Relaxed structures from a DFT study of IrI adsorbed on Ir(111)

They can include metastable forms and reference structures, such as a clean host or a free molecule. Learned potentials proposed many of the starting structures, and made any amorphous part.

A slab (IIr97), relaxed in rev-vdW-DF2 with the first 64 atoms held:
98
Lattice="10.9144 0 0 -5.4572 9.4522 0 0 0 27.5" pbc="T T F"
Ir 1.364 0.788 6
Ir 4.093 0.788 6
Ir 6.822 0.788 6
Ir 9.55 0.788 6
Ir 0 3.151 6
Ir 2.729 3.151 6
Ir 5.457 3.151 6
Ir 8.186 3.151 6
Ir -1.364 5.514 6
Ir 1.364 5.514 6
Ir 4.093 5.514 6
Ir 6.822 5.514 6
Ir -2.729 7.877 6
Ir 0 7.877 6
Ir 2.729 7.877 6
Ir 5.457 7.877 6
Ir 0 0 8.228
Ir 2.729 0 8.228
Ir 5.457 0 8.228
Ir 8.186 0 8.228
Ir -1.364 2.363 8.228
Ir 1.364 2.363 8.228
Ir 4.093 2.363 8.228
Ir 6.822 2.363 8.228
Ir -2.729 4.726 8.228
Ir 0 4.726 8.228
Ir 2.729 4.726 8.228
Ir 5.457 4.726 8.228
Ir -4.093 7.089 8.228
Ir -1.364 7.089 8.228
Ir 1.364 7.089 8.228
Ir 4.093 7.089 8.228
Ir 0 1.575 10.456
Ir 2.729 1.575 10.456
Ir 5.457 1.575 10.456
Ir 8.186 1.575 10.456
Ir -1.364 3.938 10.456
Ir 1.364 3.938 10.456
Ir 4.093 3.938 10.456
Ir 6.822 3.938 10.456
Ir -2.729 6.301 10.456
Ir 0 6.301 10.456
Ir 2.729 6.301 10.456
Ir 5.457 6.301 10.456
Ir -4.093 8.665 10.456
Ir -1.364 8.665 10.456
Ir 1.364 8.665 10.456
Ir 4.093 8.665 10.456
Ir 1.364 0.788 12.684
Ir 4.093 0.788 12.684
Ir 6.822 0.788 12.684
Ir 9.55 0.788 12.684
Ir 0 3.151 12.684
Ir 2.729 3.151 12.684
Ir 5.457 3.151 12.684
Ir 8.186 3.151 12.684
Ir -1.364 5.514 12.684
Ir 1.364 5.514 12.684
Ir 4.093 5.514 12.684
Ir 6.822 5.514 12.684
Ir -2.729 7.877 12.684
Ir 0 7.877 12.684
Ir 2.729 7.877 12.684
Ir 5.457 7.877 12.684
Ir 0.003 0.001 14.891
Ir 2.741 0.009 14.911
Ir 5.46 0.011 14.91
Ir -1.359 2.363 14.902
Ir 1.38 2.367 14.923
Ir 4.097 2.361 14.91
Ir 6.813 2.355 14.91
Ir 0.018 4.716 14.919
Ir 2.733 4.711 14.923
Ir 5.455 4.71 14.911
Ir 8.188 4.72 14.894
Ir -4.09 7.088 14.89
Ir -1.358 7.09 14.894
Ir 1.367 7.084 14.902
Ir 4.094 7.086 14.891
Ir 2.732 9.45 14.895
Ir 2.645 1.479 17.116
Ir -0.014 1.55 17.08
Ir 8.202 1.569 17.088
Ir -1.376 3.937 17.084
Ir 6.857 3.944 17.081
Ir 4.135 4.059 17.116
Ir -2.719 6.296 17.08
Ir -0.005 6.312 17.084
Ir 2.743 6.326 17.08
Ir 5.475 6.31 17.075
Ir -4.091 8.644 17.075
Ir -1.352 8.631 17.081
Ir 1.378 8.653 17.088
Ir 4.104 8.658 17.083
Ir 5.569 1.511 17.185
Ir 1.341 3.952 17.158
Ir 3.935 2.454 18.939
I 1.78 3.698 19.867

A slab (IIr97), relaxed in rev-vdW-DF2 with the first 64 atoms held:
98
Lattice="10.9144 0 0 -5.4572 9.4522 0 0 0 27.5" pbc="T T F"
Ir 1.364 0.788 6
Ir 4.093 0.788 6
Ir 6.822 0.788 6
Ir 9.55 0.788 6
Ir 0 3.151 6
Ir 2.729 3.151 6
Ir 5.457 3.151 6
Ir 8.186 3.151 6
Ir -1.364 5.514 6
Ir 1.364 5.514 6
Ir 4.093 5.514 6
Ir 6.822 5.514 6
Ir -2.729 7.877 6
Ir 0 7.877 6
Ir 2.729 7.877 6
Ir 5.457 7.877 6
Ir 0 0 8.228
Ir 2.729 0 8.228
Ir 5.457 0 8.228
Ir 8.186 0 8.228
Ir -1.364 2.363 8.228
Ir 1.364 2.363 8.228
Ir 4.093 2.363 8.228
Ir 6.822 2.363 8.228
Ir -2.729 4.726 8.228
Ir 0 4.726 8.228
Ir 2.729 4.726 8.228
Ir 5.457 4.726 8.228
Ir -4.093 7.089 8.228
Ir -1.364 7.089 8.228
Ir 1.364 7.089 8.228
Ir 4.093 7.089 8.228
Ir 0 1.575 10.456
Ir 2.729 1.575 10.456
Ir 5.457 1.575 10.456
Ir 8.186 1.575 10.456
Ir -1.364 3.938 10.456
Ir 1.364 3.938 10.456
Ir 4.093 3.938 10.456
Ir 6.822 3.938 10.456
Ir -2.729 6.301 10.456
Ir 0 6.301 10.456
Ir 2.729 6.301 10.456
Ir 5.457 6.301 10.456
Ir -4.093 8.665 10.456
Ir -1.364 8.665 10.456
Ir 1.364 8.665 10.456
Ir 4.093 8.665 10.456
Ir 1.364 0.788 12.684
Ir 4.093 0.788 12.684
Ir 6.822 0.788 12.684
Ir 9.55 0.788 12.684
Ir 0 3.151 12.684
Ir 2.729 3.151 12.684
Ir 5.457 3.151 12.684
Ir 8.186 3.151 12.684
Ir -1.364 5.514 12.684
Ir 1.364 5.514 12.684
Ir 4.093 5.514 12.684
Ir 6.822 5.514 12.684
Ir -2.729 7.877 12.684
Ir 0 7.877 12.684
Ir 2.729 7.877 12.684
Ir 5.457 7.877 12.684
Ir -1.36 2.361 14.892
Ir 1.367 2.362 14.898
Ir 4.096 2.37 14.893
Ir 6.823 2.361 14.902
Ir -2.721 4.721 14.893
Ir 0.004 4.723 14.892
Ir 2.737 4.74 14.919
Ir 5.461 4.738 14.913
Ir -1.362 7.089 14.902
Ir 1.382 7.084 14.914
Ir 4.097 7.087 14.903
Ir 6.813 7.079 14.913
Ir -2.733 9.446 14.893
Ir 0.008 9.448 14.896
Ir 2.742 9.439 14.914
Ir 5.449 9.437 14.919
Ir 0.015 1.58 17.082
Ir 2.74 1.569 17.081
Ir 5.46 1.569 17.083
Ir 8.194 1.584 17.081
Ir -1.349 3.93 17.084
Ir 1.367 3.923 17.082
Ir 4.107 3.903 17.083
Ir 6.843 3.917 17.083
Ir 5.575 6.233 17.147
Ir -2.699 6.294 17.083
Ir -0.003 6.29 17.081
Ir -4.055 8.67 17.083
Ir -1.358 8.665 17.083
Ir 1.343 8.677 17.082
Ir 2.64 6.241 17.151
Ir 4.1 8.772 17.151
Ir 4.114 7.077 18.936
I 4.133 7.055 21.449

A slab (IIr97), relaxed in rev-vdW-DF2 with the first 64 atoms held:
98
Lattice="10.9144 0 0 -5.4572 9.4522 0 0 0 27.5" pbc="T T F"
Ir 1.364 0.788 6
Ir 4.093 0.788 6
Ir 6.822 0.788 6
Ir 9.55 0.788 6
Ir 0 3.151 6
Ir 2.729 3.151 6
Ir 5.457 3.151 6
Ir 8.186 3.151 6
Ir -1.364 5.514 6
Ir 1.364 5.514 6
Ir 4.093 5.514 6
Ir 6.822 5.514 6
Ir -2.729 7.877 6
Ir 0 7.877 6
Ir 2.729 7.877 6
Ir 5.457 7.877 6
Ir 0 0 8.228
Ir 2.729 0 8.228
Ir 5.457 0 8.228
Ir 8.186 0 8.228
Ir -1.364 2.363 8.228
Ir 1.364 2.363 8.228
Ir 4.093 2.363 8.228
Ir 6.822 2.363 8.228
Ir -2.729 4.726 8.228
Ir 0 4.726 8.228
Ir 2.729 4.726 8.228
Ir 5.457 4.726 8.228
Ir -4.093 7.089 8.228
Ir -1.364 7.089 8.228
Ir 1.364 7.089 8.228
Ir 4.093 7.089 8.228
Ir 0 1.575 10.456
Ir 2.729 1.575 10.456
Ir 5.457 1.575 10.456
Ir 8.186 1.575 10.456
Ir -1.364 3.938 10.456
Ir 1.364 3.938 10.456
Ir 4.093 3.938 10.456
Ir 6.822 3.938 10.456
Ir -2.729 6.301 10.456
Ir 0 6.301 10.456
Ir 2.729 6.301 10.456
Ir 5.457 6.301 10.456
Ir -4.093 8.665 10.456
Ir -1.364 8.665 10.456
Ir 1.364 8.665 10.456
Ir 4.093 8.665 10.456
Ir 1.364 0.788 12.684
Ir 4.093 0.788 12.684
Ir 6.822 0.788 12.684
Ir 9.55 0.788 12.684
Ir 0 3.151 12.684
Ir 2.729 3.151 12.684
Ir 5.457 3.151 12.684
Ir 8.186 3.151 12.684
Ir -1.364 5.514 12.684
Ir 1.364 5.514 12.684
Ir 4.093 5.514 12.684
Ir 6.822 5.514 12.684
Ir -2.729 7.877 12.684
Ir 0 7.877 12.684
Ir 2.729 7.877 12.684
Ir 5.457 7.877 12.684
Ir 0.002 0 14.902
Ir 4.106 2.35 14.914
Ir 6.813 2.348 14.92
Ir 1.372 2.359 14.896
Ir 9.545 2.357 14.893
Ir -2.727 4.725 14.898
Ir 0.002 4.733 14.893
Ir 2.73 4.724 14.902
Ir 5.461 4.724 14.892
Ir -4.089 7.087 14.892
Ir -1.356 7.104 14.919
Ir 1.368 7.102 14.913
Ir 4.101 7.085 14.893
Ir -2.711 9.447 14.914
Ir 0.004 9.45 14.904
Ir 2.719 9.443 14.913
Ir 0.006 1.576 17.083
Ir 2.707 1.588 17.083
Ir 8.224 1.581 17.083
Ir -1.353 3.932 17.081
Ir 1.367 3.932 17.083
Ir 4.101 3.947 17.081
Ir 6.835 3.943 17.082
Ir -2.726 6.287 17.082
Ir 0.013 6.266 17.082
Ir 2.75 6.28 17.084
Ir 5.472 6.292 17.084
Ir 1.481 8.596 17.148
Ir -4.096 8.653 17.081
Ir 4.122 8.657 17.084
Ir 5.463 1.682 17.151
Ir -1.453 8.605 17.151
Ir 0.02 9.44 18.937
I 0.032 9.42 21.45

A slab (IIr97), relaxed in rev-vdW-DF2 with the first 64 atoms held:
98
Lattice="10.9144 0 0 -5.4572 9.4522 0 0 0 27.5" pbc="T T F"
Ir 1.364 0.788 6
Ir 4.093 0.788 6
Ir 6.822 0.788 6
Ir 9.55 0.788 6
Ir 0 3.151 6
Ir 2.729 3.151 6
Ir 5.457 3.151 6
Ir 8.186 3.151 6
Ir -1.364 5.514 6
Ir 1.364 5.514 6
Ir 4.093 5.514 6
Ir 6.822 5.514 6
Ir -2.729 7.877 6
Ir 0 7.877 6
Ir 2.729 7.877 6
Ir 5.457 7.877 6
Ir 0 0 8.228
Ir 2.729 0 8.228
Ir 5.457 0 8.228
Ir 8.186 0 8.228
Ir -1.364 2.363 8.228
Ir 1.364 2.363 8.228
Ir 4.093 2.363 8.228
Ir 6.822 2.363 8.228
Ir -2.729 4.726 8.228
Ir 0 4.726 8.228
Ir 2.729 4.726 8.228
Ir 5.457 4.726 8.228
Ir -4.093 7.089 8.228
Ir -1.364 7.089 8.228
Ir 1.364 7.089 8.228
Ir 4.093 7.089 8.228
Ir 0 1.575 10.456
Ir 2.729 1.575 10.456
Ir 5.457 1.575 10.456
Ir 8.186 1.575 10.456
Ir -1.364 3.938 10.456
Ir 1.364 3.938 10.456
Ir 4.093 3.938 10.456
Ir 6.822 3.938 10.456
Ir -2.729 6.301 10.456
Ir 0 6.301 10.456
Ir 2.729 6.301 10.456
Ir 5.457 6.301 10.456
Ir -4.093 8.665 10.456
Ir -1.364 8.665 10.456
Ir 1.364 8.665 10.456
Ir 4.093 8.665 10.456
Ir 1.364 0.788 12.684
Ir 4.093 0.788 12.684
Ir 6.822 0.788 12.684
Ir 9.55 0.788 12.684
Ir 0 3.151 12.684
Ir 2.729 3.151 12.684
Ir 5.457 3.151 12.684
Ir 8.186 3.151 12.684
Ir -1.364 5.514 12.684
Ir 1.364 5.514 12.684
Ir 4.093 5.514 12.684
Ir 6.822 5.514 12.684
Ir -2.729 7.877 12.684
Ir 0 7.877 12.684
Ir 2.729 7.877 12.684
Ir 5.457 7.877 12.684
Ir 0.007 0 14.9
Ir 2.735 0 14.891
Ir 5.464 0.014 14.924
Ir 8.187 0.012 14.903
Ir -1.367 2.37 14.915
Ir 1.369 2.363 14.9
Ir 4.112 2.354 14.924
Ir 6.826 2.365 14.915
Ir 0.006 4.722 14.88
Ir 2.738 4.72 14.896
Ir 5.468 4.717 14.901
Ir 8.193 4.711 14.915
Ir -4.083 7.087 14.898
Ir -1.358 7.086 14.902
Ir 1.368 7.094 14.894
Ir 4.096 7.089 14.891
Ir 8.268 1.491 17.143
Ir 0.048 1.557 17.092
Ir 2.724 1.565 17.082
Ir 1.362 3.939 17.075
Ir 4.091 3.953 17.076
Ir -2.712 6.324 17.087
Ir 0.008 6.282 17.075
Ir 2.733 6.295 17.075
Ir 5.46 6.305 17.072
Ir -1.363 8.644 17.081
Ir 1.388 8.639 17.077
Ir 4.102 8.649 17.072
Ir -4.076 8.656 17.083
Ir 5.438 1.555 17.156
Ir -1.32 3.942 17.192
Ir 6.783 4.033 17.153
Ir 7.964 3.024 19.042
I 5.83 1.729 19.858
